Relaxed structures from a DFT study of the gas-phase oxidative addition MoCp(CO)(NO) + CH3OH → MoH(CH3O)Cp(CO)(NO)

They can include metastable forms and fragments. Learned potentials proposed many of the starting structures.

A free molecule (7 C, 9 H, 1 Mo, 1 N and 3 O atoms, singlet), relaxed in ωB97X-D3(BJ):
21
pbc="F F F"
Mo 0.418 0.086 0.08
C -0.016 -2.838 -0.442
H -0.762 -3.564 -0.815
H 0.148 -3.038 0.635
H 0.941 -3.052 -0.964
O -0.477 -1.539 -0.675
C -0.057 2.387 -0.083
H 0.728 3.124 -0.244
C -0.505 1.912 1.178
H -0.108 2.205 2.15
C -1.565 0.982 0.946
H -2.121 0.437 1.707
C -1.765 0.904 -0.458
H -2.449 0.22 -0.957
C -0.836 1.755 -1.102
H -0.738 1.909 -2.176
C 1.951 -0.59 -1.135
O 2.826 -0.899 -1.789
H 1.85 0.982 -0.104
N 1.084 -0.565 1.583
O 1.452 -0.818 2.665

The reactants' complex (7 C, 9 H, 1 Mo, 1 N and 3 O atoms, singlet), relaxed in ωB97X-D3(BJ):
21
pbc="F F F"
Mo -0.297 -0.136 0.304
C -1.892 1.389 -0.292
H -2.925 1.103 -0.483
C -0.855 1.535 -1.279
H -0.952 1.334 -2.345
C 0.305 2.005 -0.62
H 1.273 2.179 -1.094
C 0.022 2.169 0.764
H 0.701 2.557 1.522
C -1.343 1.784 0.963
H -1.877 1.805 1.913
C -1.231 -1.579 -0.628
O -1.894 -2.364 -1.16
N -0.482 -0.978 1.85
O -0.693 -1.451 2.912
C 1.978 -2.219 -0.577
H 3.048 -2.396 -0.771
H 1.613 -2.878 0.225
H 1.4 -2.404 -1.489
O 1.765 -0.839 -0.23
H 2.334 -0.615 0.516
